Relaxed structures: P21 HfZrO4(10-2) [ferroelectric hafnia (210)] on C2/c Nb2O5(100)

1 cell of HfZrO4(10-2) on 2 of Nb2O5(100), with [010] along [010]; the film is strained by −2.4% and −3.8% in the plane and +2.5% along its normal. The learned potential PET-MAD placed the film on the substrate, for up to three pairs of terminations. DFT then relaxed up to 6 Å on each side of the interface, with the rest of the substrate held and the rest of the film rigid, and the same atoms of each slab alone.

The strained slab of P21 HfZrO4(10-2) [ferroelectric hafnia (210)] alone (16 Hf, 64 O and 16 Zr atoms), relaxed in r2SCAN+rVV10:
96
Lattice="4.868 0 0 0 11.0894 0 0 0 32" pbc="T T F"
O 2.981 10.087 6.63
O 3.264 4.398 6.702
Zr 3.985 8.545 7.28
Hf 2.102 3.077 7.518
O 2.77 7.001 7.522
O 3.267 1.506 7.697
O 0.355 6.845 7.688
O 0.801 1.439 7.805
O 0.797 9.279 8.109
Zr 1.984 10.945 8.165
Hf 3.969 5.431 8.268
O 0.746 4.159 8.501
Hf 1.566 7.548 9.167
O 3.249 8.901 9.174
O 3.146 3.602 9.259
Zr 4.33 1.802 9.437
O 2.997 0.258 9.921
O 2.848 6.102 9.999
O 0.575 0.102 10.091
O 0.376 6.023 10.19
O 1.068 2.52 10.522
Zr 1.618 4.433 10.555
O 0.989 8.629 10.828
Hf 4.143 9.784 10.851
Hf 1.733 0.911 11.642
O 3.543 1.983 11.605
Zr 4.102 6.259 11.916
O 3.467 8.146 11.976
O 2.889 4.583 12.233
O 0.466 4.494 12.402
O 2.901 10.495 12.445
O 0.45 10.42 12.576
O 1.077 6.849 12.833
Zr 1.678 8.754 12.927
O 1.075 1.98 13.211
Hf 4.105 3.03 13.215
Hf 1.67 5.232 14.019
O 3.509 6.283 14.024
Zr 4.111 10.601 14.309
O 3.512 1.414 14.404
O 2.885 8.934 14.657
O 2.901 3.768 14.831
O 0.466 8.857 14.787
O 0.45 3.693 14.962
O 1.077 0.122 15.218
Zr 1.678 2.027 15.312
O 1.075 6.342 15.596
Hf 4.105 7.393 15.601
Hf 1.67 9.595 16.404
O 3.509 10.646 16.409
Zr 4.111 3.874 16.694
O 3.512 5.777 16.789
O 2.885 2.207 17.042
O 0.466 2.13 17.173
O 2.901 8.131 17.216
O 0.45 8.056 17.347
O 1.077 4.485 17.603
Zr 1.678 6.39 17.697
Hf 4.105 0.666 17.986
O 1.075 10.705 17.982
Hf 1.67 2.869 18.79
O 3.509 3.919 18.795
Zr 4.111 8.237 19.079
O 3.512 10.139 19.174
O 2.885 6.57 19.428
O 2.901 1.404 19.601
O 0.466 6.493 19.558
O 0.45 1.329 19.732
O 1.029 8.847 20.033
Zr 1.667 10.734 20.081
O 1.096 3.914 20.405
Hf 4.168 4.989 20.359
Hf 1.713 7.204 21.145
O 3.419 8.365 21.177
Zr 4.057 1.477 21.43
O 3.487 3.379 21.476
O 2.814 10.978 21.807
O 3.01 5.795 21.916
O 0.42 10.899 21.991
O 0.564 5.65 22.094
Zr 1.892 4.102 22.569
O 0.713 2.304 22.744
O 0.817 8.1 22.816
Hf 4.001 9.451 22.828
O 3.181 1.742 23.502
Hf 1.543 0.474 23.724
Zr 4.406 6.037 23.84
O 3.241 7.717 23.897
O 3.228 4.458 24.211
O 0.823 4.392 24.312
O 2.791 10.143 24.314
Hf 4.531 2.816 24.484
O 0.339 9.999 24.467
Zr 1.546 8.443 24.696
O 0.839 1.501 25.301
O 0.563 6.903 25.376
